Relaxed structures: amorphous SiO2/HfO2 with an oxide layer of 75% Gd and 25% Nd

Each slab has the added oxide between SiO2 below and HfO2 above. Learned potentials melted, quenched and relaxed it. DFT then relaxed only its middle, for up to 12 steps.

A slab (Gd6Hf24Nd2O108Si24), relaxed in r2SCAN:
164
Lattice="10.5 0 0 0 10.5 0 0 0 29" pbc="T T F"
O 4.412 6.795 5.15
O 7.144 5.593 5.251
O 6.762 8.245 5.289
O 9.366 8.758 5.298
O 7.743 0.365 5.484
O 1.712 7.989 5.48
O 9.973 4.476 5.732
O 1.966 5.513 5.686
Si 6.051 6.814 5.665
Si 2.872 6.86 5.87
Si 7.913 9.271 5.878
O 7.751 3.126 6.029
Si 8.308 4.665 6.054
Si 0.274 8.526 6.118
O 5.55 1.588 6.159
Si 7.18 1.645 6.359
Si 0.908 4.649 6.591
O 0.64 10.018 6.609
O 3.124 0.401 6.71
O 1.903 3.441 7.114
Si 4.538 0.977 7.277
O 5.881 6.712 7.277
O 10.245 7.582 7.317
O 3.268 7.054 7.448
O 8.402 5.485 7.452
O 7.734 9.245 7.527
Si 1.796 0.036 7.58
O 4.245 4.676 7.652
O 7.498 1.3 7.937
O 0.429 5.288 8.024
Si 4.544 6.226 8.034
Si 3.195 3.532 8.126
Si 9.655 6.299 8.102
O 5.365 10.351 8.127
O 4.045 2.17 8.235
O 1.057 1.199 8.474
Si 6.973 10.341 8.486
O 2.264 9.379 8.625
O 9.134 6.717 9.548
O 2.707 4.015 9.563
O 4.497 6.072 9.672
O 7.311 10.171 10.033
O 9.784 0.62 10.088
Si 0.729 1.315 10.08
Si 2.471 9.474 10.246
Si 3.529 5.015 10.54
O 4.04 9.376 10.678
O 1.924 0.427 10.78
Si 8.671 10.341 10.946
O 0.697 2.684 10.974
Si 9.002 7.251 11.052
O 1.56 8.403 11.053
O 2.396 5.994 11.187
O 9.209 8.829 11.167
O 7.556 6.886 11.691
O 4.027 4.102 11.765
O 10.269 6.603 11.849
Si 1.348 6.999 11.841
Si 4.705 9.895 12.076
O 5.241 0.909 12.235
O 8.473 0.536 12.342
Si 0.524 3.154 12.544
O 6.04 9.001 12.495
O 4.982 6.602 12.587
Si 6.335 7.379 12.65
O 9.405 3.36 12.785
O 1.273 4.488 13.101
O 3.534 9.881 13.209
Gd 3.524 1.81 13.419
O 1.777 7.132 13.409
O 1.145 2.005 13.527
Gd 3.47 5.38 13.498
Nd 7.075 0.456 13.978
Si 8.798 3.666 14.244
O 6.911 7.304 14.194
O 4.39 3.597 14.363
O 8.668 5.339 14.402
Gd 1.796 9.211 14.383
O 7.48 2.792 14.574
O 10.462 10.474 14.907
Gd 0.61 5.638 15.087
O 5.203 1.249 15.168
Si 7.492 6.193 15.197
O 9.995 3.45 15.339
O 2.413 0.915 15.406
Hf 0.576 1.701 15.693
Hf 5.636 3.125 15.716
O 0.658 7.715 15.744
O 2.55 5.028 15.8
O 6.604 4.988 15.816
O 3.124 8.571 16.029
O 7.764 10.484 16.121
Gd 9.54 9.103 16.288
O 8.113 7.096 16.406
Nd 3.962 0.061 16.733
O 9.725 1.375 17.293
O 4.332 3.234 17.264
O 1.361 2.753 17.471
Hf 2.045 7.78 17.532
O 0.817 5.88 17.599
O 6.729 2.459 17.697
Hf 2.564 4.378 17.734
O 0.839 9.447 17.679
O 5.986 6.241 17.95
O 6.127 9.596 17.912
Hf 7.801 0.685 18.042
Gd 7.594 4.621 18.016
Hf 7.201 7.798 18.248
O 3.231 6.277 18.353
O 8.708 9.218 18.428
O 3.438 8.871 18.651
O 4.039 0.973 18.881
O 9.394 4.003 18.943
O 8.561 6.516 19.002
Hf 0.085 2.387 19.104
Hf 5.143 2.586 19.216
Hf 10.417 5.816 19.379
Hf 10.457 9.744 19.44
O 3.835 4.115 19.487
Hf 4.815 5.889 19.489
Hf 4.923 9.748 19.526
O 9.148 0.925 19.587
O 0.831 7.755 19.745
O 1.221 4.248 19.802
O 6.335 4.338 19.818
O 1.189 0.782 19.871
O 6.394 0.854 19.857
O 6.051 7.849 19.926
O 5.167 2.547 21.518
O 10.421 2.545 21.494
O 5.166 6.046 21.517
O 10.42 6.044 21.494
O 5.166 9.545 21.517
O 10.419 9.544 21.494
O 2.449 2.538 21.703
O 7.694 2.548 21.701
O 2.448 6.04 21.7
O 7.693 6.045 21.702
O 2.449 9.541 21.703
O 7.691 9.546 21.704
Hf 1.334 0.79 21.982
Hf 6.579 0.797 21.999
Hf 1.334 4.29 21.979
Hf 6.579 4.295 22
Hf 1.334 7.791 21.979
Hf 6.579 7.794 21.999
Hf 3.914 2.539 23.101
Hf 9.171 2.545 23.081
Hf 3.913 6.04 23.099
Hf 9.171 6.044 23.081
Hf 3.914 9.54 23.101
Hf 9.17 9.544 23.081
O 10.462 0.794 23.449
O 10.465 4.292 23.45
O 10.463 7.795 23.448
O 2.766 0.789 23.522
O 5.209 0.793 23.473
O 8.023 0.798 23.516
O 2.766 4.29 23.517
O 5.21 4.293 23.475
O 8.025 4.297 23.517
O 2.766 7.789 23.517
O 5.21 7.791 23.474
O 8.024 7.794 23.516

A slab (Gd6Hf24Nd2O108Si24), relaxed in r2SCAN:
164
Lattice="10.5 0 0 0 10.5 0 0 0 29" pbc="T T F"
O 4.008 6.889 5.092
O 0.987 2.714 5.23
O 1.86 5.415 5.218
O 1.375 8.033 5.276
O 0.278 0.039 5.422
O 5.607 4.732 5.462
O 6.736 7.254 5.477
O 9.162 8.438 5.63
Si 2.464 6.873 5.688
O 5.872 1.86 5.813
Si 5.41 6.345 5.786
Si 0.933 4.253 5.851
Si 0.179 8.973 5.929
O 9.908 4.815 5.957
Si 1.073 1.298 6.081
O 6.916 9.828 6.075
O 2.594 0.757 6.303
Si 6.163 3.413 6.279
O 7.766 3.491 6.298
Si 7.649 8.38 6.267
Si 6.219 0.589 6.81
Si 8.824 4.387 7.097
O 2.664 7.051 7.309
O 1.383 4.031 7.381
O 5.21 6.527 7.384
O 4.829 0.07 7.506
O 0.377 8.959 7.527
O 0.527 1.597 7.611
Si 3.307 0.58 7.758
O 5.564 3.476 7.78
O 8.032 5.595 7.777
O 7.292 1.156 7.922
O 7.77 8.082 7.878
Si 3.836 6.4 8.236
O 9.531 3.603 8.338
O 3.392 2.081 8.38
Si 0.557 3.048 8.36
O 3.46 4.846 8.358
Si 4.21 3.451 8.644
O 2.446 10.055 8.72
Si 7.791 6.792 8.847
Si 0.808 9.605 8.919
Si 8.358 0.639 9.156
O 9.885 10.484 9.175
O 3.982 7.113 9.676
O 6.489 6.692 9.791
O 9.003 6.777 9.893
O 7.422 10.047 9.909
O 0.677 2.877 9.977
O 1.059 8.5 10.05
O 8.554 1.963 10.079
O 4.569 3.409 10.259
Si 5.257 7.177 10.736
Si 9.69 2.882 10.78
O 5.419 0.946 10.999
O 9.246 4.406 11.021
Si 6.407 10.158 11.136
Si 9.269 6.021 11.319
O 5.532 8.751 11.257
Si 5.115 2.466 11.53
O 0.293 6.521 11.628
Si 0.658 8.127 11.574
O 10.014 9.195 11.922
O 4.983 6.22 11.98
O 9.869 2.212 12.259
O 6.311 3.141 12.367
Nd 3.051 4.735 12.413
O 8.253 6.337 12.524
O 7.207 10.244 12.544
O 3.877 2.554 12.587
O 1.891 8.126 12.605
O 1.13 3.962 13.307
Gd 9.295 10.452 13.384
Si 10.269 3.189 13.598
Gd 7 4.847 13.611
O 2.002 0.278 13.702
Gd 5.808 9.073 13.937
O 8.997 3.995 14.103
O 4.226 4.764 14.291
Hf 1.881 8.827 14.441
O 3.834 8.37 14.461
O 10.204 8.546 14.511
O 0.028 1.83 14.585
O 6.669 7.044 14.702
Gd 4.634 2.472 14.81
Si 1.525 1.216 14.914
O 5.375 0.396 15.083
Hf 8.551 7.713 15.247
O 7.742 9.482 15.331
O 2.437 2.359 15.595
O 6.459 3.629 15.607
Nd 4.216 6.48 15.717
O 1.283 10.442 15.942
O 1.997 7.458 15.984
O 8.371 6.716 16.936
Gd 6.296 0.014 17.063
O 4.998 2.097 17.376
O 2.96 5.4 17.394
O 5.163 8.374 17.43
Hf 6.536 3.45 17.545
O 10.432 1.813 17.575
Gd 1.574 3.479 17.59
O 10.465 8.667 17.642
O 0.326 5.432 17.657
O 5.665 5.433 17.663
Hf 1.01 0.013 17.893
Hf 1.515 7.099 17.861
O 7.553 1.62 18.027
Hf 6.771 7.171 18.081
O 2.411 9.13 18.321
O 7.58 9.081 18.307
O 2.415 1.316 18.427
O 8.254 3.949 18.545
Hf 9.214 2.067 19.053
Hf 4.105 5.286 19.108
Hf 9.506 5.368 19.137
Hf 4.112 1.936 19.181
Hf 9.264 8.639 19.219
Hf 4.114 8.684 19.18
O 2.971 3.652 19.29
O 2.945 6.958 19.341
O 5.02 0.046 19.502
O 8.142 6.877 19.531
O 10.175 0.075 19.551
O 0.036 3.593 19.65
O 5.49 3.562 19.579
O 0.182 7.101 19.66
O 5.426 7.087 19.7
O 4.154 1.822 21.294
O 9.404 1.825 21.282
O 4.154 5.321 21.294
O 9.408 5.327 21.279
O 4.15 8.829 21.294
O 9.404 8.836 21.28
O 1.436 1.826 21.485
O 6.682 1.823 21.488
O 1.436 5.324 21.481
O 6.682 5.326 21.48
O 1.433 8.828 21.487
O 6.68 8.826 21.481
Hf 0.319 0.078 21.767
Hf 5.565 0.075 21.777
Hf 0.321 3.574 21.765
Hf 5.569 3.574 21.774
Hf 0.323 7.075 21.763
Hf 5.567 7.075 21.774
Hf 2.905 1.823 22.88
Hf 8.159 1.824 22.87
Hf 2.904 5.321 22.878
Hf 8.158 5.326 22.864
Hf 2.903 8.825 22.88
Hf 8.157 8.826 22.866
O 9.453 0.078 23.243
O 4.202 3.571 23.25
O 9.452 3.577 23.235
O 9.455 7.078 23.233
O 1.758 0.076 23.301
O 4.201 0.074 23.255
O 7.012 0.073 23.299
O 1.757 3.575 23.301
O 7.013 3.579 23.295
O 1.76 7.072 23.296
O 4.202 7.073 23.25
O 7.014 7.077 23.294

A slab (Gd6Hf24Nd2O108Si24), relaxed in r2SCAN:
164
Lattice="10.5 0 0 0 10.5 0 0 0 29" pbc="T T F"
O 7.545 0.778 5.133
O 10.329 0.141 5.249
O 1.851 8.677 5.361
O 4.796 1.503 5.477
O 2.276 0.732 5.627
O 6.737 3.185 5.645
O 2.401 5.958 5.579
Si 8.825 0.057 5.861
Si 6.364 1.635 5.89
O 4.416 7.71 5.862
O 8.548 8.969 5.856
Si 2.773 7.508 6.014
Si 1.202 10.078 5.954
O 2.776 3.269 6.137
O 6.147 5.694 6.056
Si 3.366 1.736 6.244
Si 2.027 4.667 6.546
O 0.393 4.509 6.593
Si 6.69 4.343 6.757
O 9.346 6.672 6.797
Si 5.548 6.995 6.818
Si 8.456 7.984 7.122
O 8.212 4.478 7.3
O 6.854 7.806 7.33
O 8.913 0.657 7.393
Si 9.656 5.201 7.408
O 6.475 1.238 7.472
O 0.888 9.844 7.545
O 2.497 7.604 7.614
O 3.584 1.217 7.759
O 5.593 3.934 7.899
O 2.55 5.073 8.034
O 4.798 6.534 8.178
O 9.142 8.653 8.426
Si 7.773 1.135 8.455
Si 3.217 6.475 8.524
Si 0.05 9.358 8.847
O 10.115 5.268 8.956
O 7.245 10.223 9.194
Si 3.964 1.198 9.323
Si 5.342 3.855 9.519
O 10.006 0.173 9.711
O 8.087 2.129 9.663
O 5.108 2.266 9.777
O 4.661 10.275 9.764
O 2.979 6.754 10.111
O 0.938 8.912 10.129
O 2.611 1.43 10.179
O 4.014 4.474 10.239
O 6.662 4.453 10.198
Si 6.194 9.898 10.36
Si 10.323 5.222 10.558
O 1.365 4.773 10.821
Si 2.873 5.335 11.045
O 5.824 8.555 11.128
Si 8.028 1.571 11.213
O 9.165 4.263 11.157
Si 10.472 10.129 11.183
O 10.036 6.625 11.268
O 6.83 0.466 11.486
Si 7.582 4.345 11.548
Gd 3.591 8.787 11.534
Si 2.451 1.268 11.831
O 9.451 1.167 11.857
O 1.291 0.104 12.035
O 9.635 9.045 12.037
O 7.366 2.779 12.085
O 3.809 0.487 12.269
O 3.223 5.764 12.528
O 7.075 5.352 12.619
Si 10.081 7.565 12.584
O 2.121 2.586 12.658
Gd 5.547 1.568 13.322
O 1.067 7.61 13.253
O 4.266 8.228 13.45
Nd 6.681 7.139 13.85
O 9.049 7.294 13.791
Gd 9.59 1.64 14.159
Hf 2.786 6.829 14.283
O 4.607 3 14.587
O 9.897 3.727 14.746
O 5.437 10.461 14.693
O 7.432 1.749 14.775
Nd 2.335 3.288 14.818
O 9.069 10.124 14.923
O 2.018 5.393 15.263
O 2.314 8.538 15.323
O 1.04 1.356 15.467
Gd 0.009 8.51 15.46
O 4.439 6.97 15.594
Hf 4.251 9.104 15.577
O 7.236 5.699 15.711
O 6.442 8.461 15.798
Hf 7.271 10.373 15.87
Hf 9.274 4.907 16.132
Gd 6.152 3.171 16.197
O 10.147 6.65 16.529
O 3.276 0.51 16.643
Si 1.661 0.728 16.838
O 6.099 1.115 17.11
Hf 5.902 6.669 17.07
O 5.088 4.753 17.223
O 0.874 9.843 17.223
O 8.028 3.813 17.336
O 0.244 4.203 17.543
O 8.184 9.921 17.524
O 4.556 9.03 17.602
O 1.475 1.667 18.153
Hf 4.666 0.645 18.374
O 7.177 7.354 18.421
Gd 0.712 6.261 18.5
O 4.359 2.548 18.642
O 4.59 6.574 18.781
O 9.951 7.987 18.972
Hf 4.395 4.474 19.092
O 2.155 7.811 19.094
Hf 0.726 3.169 19.181
Hf 8.105 8.925 19.151
Hf 0.842 9.453 19.238
Hf 8.155 3.878 19.314
Hf 4.027 8.337 19.388
O 9.464 2.453 19.47
O 2.372 4.716 19.567
O 9.658 5.08 19.74
O 5.926 10.078 19.66
O 2.857 10.209 19.661
O 6.271 4.651 19.776
O 9.651 10.286 19.835
O 0.877 3.689 21.38
O 4.378 3.688 21.377
O 7.88 3.69 21.375
O 0.87 8.94 21.372
O 4.379 8.939 21.372
O 7.889 8.94 21.372
O 0.877 0.967 21.567
O 4.378 0.964 21.568
O 7.88 0.967 21.564
O 0.875 6.215 21.569
O 4.376 6.213 21.569
O 7.877 6.216 21.564
Hf 2.624 5.099 21.862
Hf 6.128 5.1 21.859
Hf 9.625 5.098 21.86
Hf 9.628 10.348 21.858
Hf 2.625 10.353 21.856
Hf 6.13 10.351 21.854
Hf 0.877 2.433 22.962
Hf 4.378 2.436 22.959
Hf 7.88 2.434 22.958
Hf 0.874 7.687 22.957
Hf 4.377 7.686 22.956
Hf 7.879 7.686 22.955
O 2.627 3.729 23.335
O 6.129 3.728 23.33
O 9.623 3.726 23.334
O 2.623 8.979 23.324
O 6.13 8.979 23.324
O 9.628 8.978 23.335
O 2.627 1.287 23.383
O 6.129 1.287 23.382
O 9.627 1.283 23.385
O 2.626 6.54 23.384
O 6.128 6.538 23.383
O 9.624 6.534 23.385

A slab (Gd6Hf24Nd2O108Si24), relaxed in r2SCAN:
164
Lattice="10.5 0 0 0 10.5 0 0 0 29" pbc="T T F"
O 3.939 5.173 5.147
O 6.318 6.711 5.125
O 8.316 8.392 5.303
O 9.181 1.003 5.444
O 1.421 1.264 5.378
O 1.202 4.577 5.443
O 3.978 0.631 5.579
O 8.992 4.563 5.641
O 5.67 9.144 5.611
O 0.269 9.429 5.579
O 10.44 6.802 5.651
O 6.534 1.057 5.803
Si 5.37 5.598 5.816
Si 6.825 8.054 5.886
Si 0.126 0.5 5.962
O 6.305 4.277 5.973
Si 2.709 4.539 6.035
Si 9.786 8.22 6.009
Si 10.389 5.257 6.124
Si 2.78 1.459 6.247
Si 5.329 0.082 6.254
O 3.137 3.019 6.332
Si 7.97 1.132 6.526
Si 7.769 4.099 6.631
O 8.038 2.604 7.161
O 4.993 6.322 7.217
O 2.613 5.385 7.419
O 7.034 8.044 7.515
O 0.086 0.824 7.574
O 9.595 8.329 7.625
O 8.042 10.459 7.638
O 2.591 0.856 7.748
O 10.423 5.112 7.758
O 5.168 0.045 7.877
O 7.86 4.992 7.981
O 3.595 7.945 8.239
Si 8.206 8.943 8.203
Si 3.793 6.082 8.26
Si 1.27 0.757 8.675
Si 9.235 4.966 8.85
Si 4.442 9.273 8.798
O 1.095 9.854 9.521
O 1.314 1.994 9.71
O 9.322 3.675 9.818
O 4.156 5.823 9.784
O 9.229 6.297 9.781
O 8.244 8.826 9.798
O 3.553 10.13 9.866
O 5.277 8.404 10.004
Si 4.244 7.23 10.648
Si 2.263 9.406 10.552
O 1.471 4.542 10.721
Si 8.802 7.567 10.725
O 2.676 7.795 10.732
Si 1.584 2.958 11.029
Si 9.264 3.365 11.431
O 8.23 2.117 11.644
O 10.092 7.939 11.586
O 7.536 7.219 11.667
O 2.889 2.567 11.852
O 0.187 2.688 11.986
O 4.903 6.949 12.049
Nd 0.76 6.122 12.131
O 2.064 9.913 12.055
O 8.92 4.704 12.261
Gd 6.164 8.823 12.476
O 6.066 3.2 12.641
Si 7.119 1.968 12.818
Gd 6.604 5.527 12.891
O 6.575 0.463 12.965
O 2.248 7.656 13.526
Si 2.563 9.274 13.478
Gd 4.021 3.089 13.637
O 4.176 9.415 13.712
O 4.29 5.226 13.913
O 7.942 2.321 14.251
O 1.271 5.36 14.287
O 6.622 7.572 14.316
Gd 0.024 1.587 14.487
O 1.601 10.07 14.526
O 1.913 2.715 14.607
O 7.162 4.842 14.976
Hf 3.062 6.426 14.957
Si 1.395 4.098 15.318
O 5.513 2.833 15.44
Si 7.085 3.236 15.393
Nd 5.408 9.479 15.794
O 10.462 3.604 15.889
O 4.674 7.213 16.03
O 10.329 0.345 16.192
O 2.686 4.659 16.16
Hf 6.67 6.524 16.164
O 2.299 7.757 16.437
O 3.46 0 16.463
Hf 1.554 9.605 16.556
O 7.912 2.971 16.733
O 7.098 8.247 17.085
O 8.205 5.697 17.478
Gd 4.286 3.642 17.611
O 5.548 5.532 17.582
O 10.244 8.813 17.604
Hf 9.418 3.87 17.772
O 5.383 1.628 17.888
O 0.181 5.564 17.909
O 10.242 2.047 18.062
O 4.811 9.062 18.094
Hf 9.571 0.148 18.164
Hf 3.904 7.075 18.204
Hf 9.419 7.177 18.31
O 1.775 0.065 18.359
Hf 3.819 0.42 18.412
O 3.186 5.213 18.721
O 7.672 0.129 18.814
O 2.95 2.26 18.817
O 2.354 7.506 19.219
O 8.034 3.426 19.269
Gd 6.819 5.396 19.425
Hf 6.449 8.914 19.381
Hf 1.129 1.916 19.518
Hf 6.607 1.972 19.473
Hf 1.434 5.741 19.526
O 7.869 7.523 19.52
O 5.413 3.574 19.817
O 0.373 3.782 19.841
O 5.244 7.226 19.827
O 5.264 0.21 19.991
O 10.326 0.359 19.972
O 10.38 7.015 19.995
O 1.241 1.951 21.587
O 6.492 1.952 21.589
O 1.242 5.46 21.584
O 6.492 5.457 21.588
O 1.244 8.958 21.586
O 6.493 8.957 21.588
O 3.965 1.961 21.782
O 9.214 1.962 21.782
O 3.965 5.46 21.783
O 9.213 5.461 21.781
O 3.965 8.96 21.781
O 9.216 8.959 21.782
Hf 5.08 0.21 22.071
Hf 10.33 0.211 22.069
Hf 5.079 3.711 22.075
Hf 10.328 3.712 22.071
Hf 5.08 7.212 22.072
Hf 10.33 7.21 22.069
Hf 2.494 1.957 23.171
Hf 7.744 1.958 23.173
Hf 2.493 5.459 23.171
Hf 7.745 5.46 23.173
Hf 2.494 8.959 23.171
Hf 7.746 8.959 23.172
O 1.201 0.21 23.543
O 6.452 0.211 23.544
O 1.202 3.712 23.54
O 6.451 3.709 23.546
O 1.201 7.212 23.543
O 6.451 7.213 23.544
O 3.641 0.21 23.595
O 8.893 0.209 23.595
O 3.642 3.709 23.599
O 8.892 3.711 23.598
O 3.642 7.209 23.596
O 8.893 7.208 23.597

A slab (Gd6Hf24Nd2O108Si24), relaxed in r2SCAN:
164
Lattice="10.5 0 0 0 10.5 0 0 0 30" pbc="T T F"
O 1.486 5.811 5.459
O 2.027 2.975 5.715
O 1.448 0.438 5.753
O 0.643 8.482 5.815
O 9.312 0.175 6.134
O 3.98 1.221 6.13
O 10.128 4.132 6.212
Si 1.259 4.335 6.172
O 6.756 0.891 6.296
Si 2.407 1.551 6.449
Si 1.515 7.2 6.368
O 5.111 9.277 6.377
Si 0.287 9.986 6.375
O 3.102 7.544 6.582
Si 5.26 0.381 6.701
Si 8.188 0.898 7.108
Si 4.492 8.036 7.26
O 8.543 2.497 7.435
O 7.865 5.227 7.388
Si 9.067 4.085 7.467
O 5.612 6.841 7.455
O 1.867 4.511 7.675
O 0.76 6.857 7.774
O 0.387 9.993 7.998
O 2.063 1.444 8.079
O 5.217 0.581 8.302
Si 6.961 6.324 8.254
O 8.077 10.421 8.453
Si 0.943 5.465 8.595
O 10.018 4.666 8.718
O 7.754 7.709 8.687
O 4.125 8.691 8.717
Si 0.948 0.635 8.999
Si 7.756 9.154 9.392
Si 4.861 9.972 9.41
O 10.218 1.614 9.508
O 6.653 5.514 9.642
O 6.278 9.416 10.003
O 8.293 3.418 10.149
O 1.422 5.925 10.075
O 1.445 10.495 10.382
O 8.901 8.936 10.537
O 3.972 10.464 10.623
Si 9.202 2.163 10.675
Si 7.136 4.411 10.749
O 2.626 8.202 10.995
O 5.855 3.463 11.101
O 8.063 1.067 11.164
Si 2.019 6.753 11.339
Si 2.64 9.811 11.275
O 3.193 5.773 11.882
O 10.011 2.519 12.025
O 7.632 5.059 12.146
Si 8.8 8.878 12.133
O 5.725 1.167 12.449
Si 7.252 0.605 12.511
Si 5.435 2.789 12.528
O 0.945 7.054 12.527
O 7.321 9.46 12.549
O 3.882 3.3 12.74
O 8.87 7.35 12.79
O 2.452 10.272 12.776
O 9.9 9.695 12.951
Si 3.584 4.859 13.143
Gd 0.718 0.95 13.254
Si 10.255 6.922 13.611
O 8.087 1.078 13.833
O 6.281 3.289 13.779
Nd 8.525 3.432 13.842
Gd 6.728 6.42 13.822
O 10.294 5.312 13.988
O 4.677 5.588 14.066
O 2.346 4.792 14.194
O 0.393 2.909 14.61
Si 0.912 4.414 14.799
O 10.206 7.685 15.034
O 7.035 8.298 15.012
O 7.866 5.244 15.16
Nd 8.865 9.826 15.276
O 0.384 0.371 15.352
O 2.99 2.777 16.236
O 4.399 9.669 16.189
O 1.042 4.706 16.376
Gd 3.756 4.966 16.359
O 7.049 0.509 16.631
Gd 4.695 1.546 16.593
O 5.751 6.349 16.583
Hf 5.966 8.341 16.643
Gd 0.922 2.009 16.722
O 2.33 7.259 16.664
O 8.184 2.924 16.75
O 5.536 3.634 16.798
Hf 7.169 4.765 16.95
Gd 0.186 6.708 17.052
Hf 2.899 8.977 17.349
Si 7.962 1.507 17.512
O 2.314 0.432 17.78
O 9.493 0.962 17.844
O 9.088 5.349 17.754
O 7.44 8.482 17.929
O 4.559 8.306 18.237
O 10.124 8.349 18.521
O 3.809 4.935 18.748
O 4.469 1.526 18.839
O 7.48 1.569 19.096
O 0.861 2.453 19.109
O 7.087 4.996 19.063
O 2.279 8.484 19.365
O 0.61 5.651 19.455
Hf 2.494 1.287 19.617
Hf 9.097 5.089 19.69
Hf 7.55 8.465 19.844
Hf 9.713 1.414 19.868
Hf 2.314 4.933 20.043
Hf 5.415 5.111 20.079
O 0.848 0.152 20.212
Hf 5.795 1.388 20.244
O 5.995 7.121 20.235
Hf 4.323 8.45 20.157
Hf 0.459 8.719 20.158
O 6.066 9.779 20.199
O 9.033 3.229 20.54
O 2.966 3.135 20.636
O 5.889 3.291 20.629
O 8.743 6.867 20.584
O 8.864 10.011 20.552
O 3.446 6.523 20.677
O 3.555 10.33 20.668
O 4.819 1.454 22.226
O 10.066 1.463 22.214
O 4.823 4.956 22.223
O 10.068 4.96 22.217
O 4.823 8.448 22.229
O 10.07 8.457 22.218
O 2.292 1.449 22.41
O 7.539 1.464 22.417
O 2.293 4.948 22.411
O 7.541 4.965 22.422
O 2.297 8.447 22.416
O 7.541 8.46 22.421
Hf 3.409 3.2 22.703
Hf 8.654 3.213 22.702
Hf 3.411 6.697 22.706
Hf 8.656 6.712 22.706
Hf 3.409 10.2 22.708
Hf 8.654 10.212 22.701
Hf 0.819 1.451 23.797
Hf 6.07 1.458 23.811
Hf 0.82 4.949 23.801
Hf 6.07 4.958 23.813
Hf 0.821 8.449 23.802
Hf 6.072 8.456 23.815
O 1.968 3.197 24.224
O 4.776 3.208 24.18
O 7.219 3.21 24.233
O 10.027 3.208 24.174
O 1.965 6.696 24.225
O 4.773 6.7 24.188
O 7.218 6.712 24.239
O 10.024 6.707 24.179
O 1.964 10.198 24.225
O 4.773 10.206 24.187
O 7.216 10.21 24.23
O 10.023 10.212 24.172

A slab (Gd6Hf24Nd2O108Si24), relaxed in r2SCAN:
164
Lattice="10.5 0 0 0 10.5 0 0 0 29" pbc="T T F"
O 3.78 10.468 5.049
O 1.109 0.936 5.128
O 9.047 0.356 5.338
O 6.567 9.819 5.308
O 8.426 7.992 5.466
Si 2.573 0.771 5.808
Si 8.095 9.594 5.84
Si 10.237 1.318 5.963
O 10.096 2.97 5.973
O 6.473 6.124 5.965
Si 5.128 10.182 5.973
O 3.135 2.263 6.147
O 8.878 5.301 6.212
Si 7.968 6.648 6.322
O 5.051 3.951 6.492
O 5.435 1.147 6.655
Si 4.541 2.48 6.943
Si 9.962 4.317 6.935
O 4.681 8.892 6.858
Si 5.628 5.337 7.115
O 0.673 5.413 7.215
O 2.347 10.496 7.244
O 10.433 0.871 7.517
O 8.275 9.634 7.453
O 2.32 7.533 7.633
O 4.578 6.407 7.723
O 7.896 7.128 7.891
Si 3.906 7.888 7.872
Si 0.96 6.769 8.108
O 10.276 7.886 8.096
Si 1.273 0.52 8.348
O 6.603 4.826 8.314
O 9.624 3.639 8.382
Si 8.754 8.41 8.404
O 4.354 2.448 8.55
O 1.834 1.887 8.996
O 4.004 8.448 9.405
Si 3.084 2.744 9.518
O 2.656 4.298 9.518
O 1.141 9.968 9.529
O 1.069 6.326 9.694
Si 9.447 2.96 9.881
Si 6.803 4.619 9.9
O 8.488 9.101 9.864
O 9.181 1.265 9.98
O 8.121 3.786 10.332
O 5.651 3.641 10.457
Si 2.109 5.409 10.547
O 6.722 6.109 10.563
Si 8.977 10.366 10.792
O 0.173 3.193 10.857
O 3.44 6.355 10.944
Si 3.611 7.997 10.915
O 3.583 2.38 11.023
O 5.697 0.772 11.08
Si 1.303 9.905 11.15
Si 5.232 2.278 11.236
O 2.107 8.509 11.404
O 10.243 9.551 11.553
O 1.785 0.652 11.967
O 1.696 5.021 12.055
Si 7.006 6.593 12.108
O 4.604 8.369 12.081
O 8.198 0.267 12.187
O 7.37 8.136 12.431
O 8.425 5.856 12.498
Nd 1.107 2.638 12.803
O 5.678 2.697 12.775
Gd 6.003 9.886 12.827
Nd 10.069 7.373 12.936
O 5.897 5.854 13.062
O 8.825 2.654 13.241
Gd 3.643 5.668 13.313
Si 8.722 1.09 13.567
O 3.309 3.454 13.703
Gd 7.629 4.335 13.985
O 10.209 0.737 14.096
Si 4.675 2.67 14.061
O 1.613 6.333 14.441
O 4.532 1.119 14.485
O 7.524 0.535 14.564
O 9.637 5.449 14.689
O 9.98 8.36 14.873
O 5.521 3.693 15.005
O 5.193 9.158 14.994
Si 0.629 5.289 15.248
O 1.24 3.82 15.413
O 3.943 6.609 15.412
O 6.932 5.922 15.841
O 2.283 9.128 16.024
Gd 0.272 10.272 15.992
Hf 3.943 10.393 16.025
O 2.329 1.164 16.072
O 7.891 3.387 16.113
Hf 5.615 7.466 16.162
O 7.358 8.537 16.348
Gd 8.958 6.985 16.395
Hf 2.332 7.236 16.408
Hf 7.162 10.497 16.478
O 0.64 6.088 16.7
Hf 6.102 4.208 16.842
Hf 2.252 2.925 17.019
O 5.416 0.718 17.227
O 8.709 0.843 17.209
O 4.285 3.22 17.258
O 4.677 8.681 17.521
O 0.304 2.349 17.63
O 10.052 8.76 17.565
O 5.193 5.837 17.734
Hf 8.782 3.047 17.829
O 9.021 5.027 17.845
O 2.473 6.848 18.331
O 6.743 2.973 18.405
O 2.123 4.3 18.604
O 2.725 1.719 18.769
O 7.339 9.312 18.888
Hf 4.856 2.127 18.967
Gd 0.31 5.578 19.092
Hf 3.839 5.615 19.173
Hf 9.292 9.165 19.283
Hf 5.461 9.039 19.399
Hf 0.888 1.995 19.548
O 10.169 0.408 19.835
O 10.032 3.521 19.822
O 4.761 0.299 19.891
O 4.493 3.828 19.926
O 9.741 7.379 19.92
O 4.641 7.31 19.969
O 0.754 2.063 21.558
O 6.007 2.063 21.564
O 0.757 5.559 21.556
O 6.006 5.564 21.565
O 0.756 9.06 21.558
O 6.009 9.06 21.562
O 3.481 2.065 21.76
O 8.727 2.064 21.752
O 3.479 5.566 21.759
O 8.729 5.566 21.751
O 3.479 9.067 21.76
O 8.731 9.064 21.752
Hf 9.844 0.316 22.04
Hf 4.595 3.817 22.049
Hf 9.844 3.815 22.038
Hf 9.845 7.315 22.039
Hf 4.595 0.316 22.051
Hf 4.593 7.317 22.05
Hf 2.008 2.064 23.144
Hf 7.261 2.062 23.146
Hf 2.007 5.562 23.145
Hf 7.263 5.565 23.146
Hf 2.006 9.064 23.146
Hf 7.263 9.061 23.146
O 0.715 0.314 23.513
O 5.969 0.314 23.521
O 0.714 3.815 23.512
O 5.968 3.817 23.521
O 0.714 7.315 23.513
O 5.967 7.319 23.52
O 3.155 0.315 23.575
O 8.41 0.313 23.567
O 3.156 3.815 23.572
O 8.408 3.815 23.564
O 3.153 7.315 23.573
O 8.411 7.313 23.569
